Relaxed structures: KCaAs

In KCaAs, a fraction x of the As atoms was replaced by P. Every composition used one cell of 12 atoms with 4 of these sites, and the atoms and the lattice relaxed.

KCaAs (P4/nmm), relaxed in PBEsol (Quantum ESPRESSO):
{"group": "P4/nmm", "origin": 2, "cell": {"a": 5.058, "c": 7.594}, "sites": [["As", "2c", 0.25, 0.25, 0.8065], ["Ca", "2a", 0.25, 0.75, 0], ["K", "2c", 0.25, 0.25, 0.3755]]}

K4Ca4As3P (I4mm), relaxed in PBEsol (Quantum ESPRESSO):
{"group": "I4mm", "cell": {"a": 7.12, "c": 15.085}, "sites": [["As", "2a", 0, 0, 0.6509], ["As", "4b", 0, 0.5, 0.3469], ["Ca", "8c", 0.2487, 0.2487, 0.2488], ["K", "2a", 0, 0, 0.4355], ["K", "2a", 0, 0, 0.9417], ["K", "4b", 0, 0.5, 0.0622], ["P", "2a", 0, 0, 0.1586]]}

K4Ca4As3P (I4mm), relaxed in r2SCAN (VASP):
{"group": "I4mm", "cell": {"a": 7.194, "c": 15.263}, "sites": [["As", "2a", 0, 0, 0.6514], ["As", "4b", 0, 0.5, 0.3465], ["Ca", "8c", 0.2487, 0.2487, 0.2489], ["K", "2a", 0, 0, 0.4359], ["K", "2a", 0, 0, 0.9417], ["K", "4b", 0, 0.5, 0.0619], ["P", "2a", 0, 0, 0.1586]]}

K2Ca2AsP (P4mm), relaxed in HSE06 (VASP):
{"group": "P4mm", "cell": {"a": 5.067, "c": 7.602}, "sites": [["As", "1a", 0, 0, 0.1934], ["Ca", "2c", 0, 0.5, 0.9954], ["K", "1a", 0, 0, 0.6233], ["K", "1b", 0.5, 0.5, 0.3799], ["P", "1b", 0.5, 0.5, 0.8126]]}

K4Ca4AsP3 (I4mm), relaxed in PBEsol (Quantum ESPRESSO):
{"group": "I4mm", "cell": {"a": 7.055, "c": 14.867}, "sites": [["As", "2a", 0, 0, 0.3495], ["Ca", "8c", 0.2488, 0.2488, 0.7488], ["K", "2a", 0, 0, 0.0581], ["K", "2a", 0, 0, 0.5648], ["K", "4b", 0, 0.5, 0.4395], ["P", "2a", 0, 0, 0.8418], ["P", "4b", 0, 0.5, 0.1558]]}

K4Ca4AsP3 (I4mm), relaxed in r2SCAN (VASP):
{"group": "I4mm", "cell": {"a": 7.129, "c": 15.063}, "sites": [["As", "2a", 0, 0, 0.349], ["Ca", "8c", 0.2488, 0.2488, 0.7489], ["K", "2a", 0, 0, 0.0583], ["K", "2a", 0, 0, 0.5644], ["K", "4b", 0, 0.5, 0.4395], ["P", "2a", 0, 0, 0.8418], ["P", "4b", 0, 0.5, 0.156]]}

KCaP (P4/nmm), relaxed in HSE06 (VASP):
{"group": "P4/nmm", "origin": 2, "cell": {"a": 5.021, "c": 7.49}, "sites": [["Ca", "2a", 0.25, 0.75, 0], ["K", "2c", 0.25, 0.25, 0.6202], ["P", "2c", 0.25, 0.25, 0.1882]]}

KCaP (P4/nmm), relaxed in PBEsol (Quantum ESPRESSO):
{"group": "P4/nmm", "origin": 2, "cell": {"a": 4.965, "c": 7.378}, "sites": [["Ca", "2a", 0.25, 0.75, 0], ["K", "2c", 0.25, 0.25, 0.6213], ["P", "2c", 0.25, 0.25, 0.1888]]}
